Relaxed crystal structures

GaPO4 (P3121), relaxed in HSE06:
{"group": "P3_121", "cell": {"a": 4.983, "c": 11.152}, "sites": [["Ga", "3a", 0.4613, 0, "1/3"], ["P", "3b", 0.4628, 0, "5/6"], ["O", "6c", 0.4101, 0.309, 0.3951], ["O", "6c", 0.414, 0.2647, 0.8754]]}

GaPO4 (P3121), relaxed in HSEsol:
{"group": "P3_121", "cell": {"a": 4.916, "c": 11.044}, "sites": [["Ga", "3a", 0.4582, 0, "1/3"], ["P", "3b", 0.4586, 0, "5/6"], ["O", "6c", 0.4097, 0.3148, 0.3932], ["O", "6c", 0.4109, 0.2702, 0.8735]]}

GaPO4 (I-4), relaxed in HSE06:
{"group": "I-4", "cell": {"a": 4.99, "c": 7.446}, "sites": [["Ga", "2a", 0, 0, 0], ["P", "2c", 0, 0.5, 0.25], ["O", "8g", 0.1236, 0.2783, 0.1347]]}

GaPO4 (P2/c), relaxed in HSE06:
{"group": "P2/c", "cell": {"a": 11.108, "b": 4.963, "c": 8.789, "beta": 90.62}, "sites": [["Ga", "2f", 0.5, 0.5385, 0.25], ["Ga", "4g", 0.1656, 0.2471, 0.0194], ["P", "2e", 0, 0.955, 0.25], ["P", "4g", 0.6675, 0.7533, 0.5186], ["O", "4g", 0.2952, 0.0479, 0.9639], ["O", "4g", 0.7768, 0.5901, 0.4664], ["O", "4g", 0.1047, 0.1342, 0.1999], ["O", "4g", 0.6244, 0.6571, 0.6742], ["O", "4g", 0.043, 0.2273, 0.88], ["O", "4g", 0.5645, 0.7404, 0.4023]]}

GaPO4 (P21/c), relaxed in HSE06:
{"group": "P2_1/n", "cell": {"a": 5.026, "b": 9.042, "c": 8.451, "beta": 89.72}, "sites": [["Ga", "4e", 0.5505, 0.3527, 0.2943], ["P", "4e", 1.0538, 0.1904, 0.1708], ["O", "4e", 0.3495, 0.2304, 0.1724], ["O", "4e", 0.9581, 0.1762, 0.0004], ["O", "4e", 0.8998, 0.3137, 0.2551], ["O", "4e", 1.0078, 0.0448, 0.2592]]}

GaPO4 (Pna21), relaxed in HSE06:
{"group": "Pna2_1", "cell": {"a": 10.109, "b": 8.093, "c": 5.113}, "sites": [["Ga", "4a", 0.1702, 0.0494, 0.25], ["P", "4a", 0.3742, 0.3358, 0.2501], ["O", "4a", 1.0236, 0.1787, 0.2083], ["O", "4a", 0.3149, 0.1704, 0.1684], ["O", "4a", 0.1821, -0.0217, 0.5868], ["O", "4a", 0.1597, 0.8691, 0.0373]]}

GaPO4 (Pbca), relaxed in HSE06:
{"group": "Pbca", "cell": {"a": 9.52, "b": 8.607, "c": 9.116}, "sites": [["Ga", "8c", 0.1086, 0.0649, 0.2061], ["P", "8c", 0.1692, 0.3792, 0.3754], ["O", "8c", 0.1002, 0.2249, 0.3357], ["O", "8c", 0.0726, 0.5157, 0.3373], ["O", "8c", 0.3074, 0.3976, 0.2915], ["O", "8c", 0.2015, 0.3797, 0.5397]]}
